Relaxed structures: Im-3m Na(110) on Pm-3m HoRh(110)

4 cells of Na(110) on 3 of HoRh(110), with [1-10] along [1-11]; the film is strained by −1.2% and −1.2% in the plane and +1.3% along its normal. The learned potential PET-MAD placed the film on the substrate, for up to three pairs of terminations. DFT then relaxed up to 6 Å on each side of the interface, with the rest of the substrate held and the rest of the film rigid, and the same atoms of each slab alone.

The interface (Ho15Na16Rh15), relaxed in r2SCAN+rVV10:
46
Lattice="3.3742 4.7719 0 -6.7485 4.7719 0 0 0 34.56" pbc="T T F"
Ho -6.747 4.771 6.519
Ho -3.373 4.771 6.519
Ho 0.002 4.771 6.519
Rh -1.685 2.378 6.786
Rh -5.059 7.15 6.786
Rh -1.685 7.15 6.786
Rh -5.061 4.769 8.924
Rh -1.687 4.769 8.924
Rh 1.688 4.769 8.924
Ho -3.372 2.384 9.009
Ho 0.003 2.384 9.009
Ho -3.372 7.155 9.009
Ho 0 0 11.424
Rh -1.687 2.386 11.424
Rh 1.687 2.386 11.424
Ho -3.374 4.772 11.424
Ho 0 4.772 11.424
Rh -1.687 7.158 11.424
Ho -3.362 2.389 13.815
Ho -0.01 2.383 13.814
Rh -5.06 4.771 13.82
Rh -1.685 4.771 13.824
Rh 1.688 4.773 13.824
Ho -3.373 7.157 13.787
Rh -5.06 7.156 16.017
Rh -1.686 7.16 16.021
Rh -1.685 2.387 16.141
Ho -3.373 4.788 16.198
Ho 0.006 4.772 16.19
Ho -3.364 9.527 16.197
Na -5.044 6.871 18.861
Na -1.595 7.501 18.863
Na 1.717 5.652 19.132
Na -1.639 4.011 19.169
Na -3.252 9.029 22.022
Na -3.318 5.46 22.055
Na 0.124 3.069 22.165
Na 0.058 6.647 22.174
Na -1.575 4.288 25.153
Na 1.799 5.481 25.153
Na -4.949 6.674 25.153
Na -1.575 7.867 25.153
Na 0.112 3.099 28.146
Na -3.262 5.485 28.146
Na 0.112 6.678 28.146
Na -3.262 9.064 28.146

The strained slab of Im-3m Na(110) alone (Na16), relaxed in r2SCAN+rVV10:
16
Lattice="3.3742 4.7719 0 -6.7485 4.7719 0 0 0 22.4" pbc="T T F"
Na -1.569 4.303 6.71
Na 1.806 5.496 6.71
Na -4.943 6.689 6.71
Na -1.569 7.882 6.71
Na 0.118 3.11 9.705
Na -3.256 5.496 9.705
Na 0.118 6.689 9.705
Na -3.256 9.075 9.705
Na -1.568 4.298 12.697
Na 1.807 5.491 12.697
Na -4.942 6.684 12.697
Na -1.568 7.877 12.697
Na 0.12 3.109 15.69
Na -3.254 5.495 15.69
Na 0.12 6.688 15.69
Na -3.254 9.074 15.69
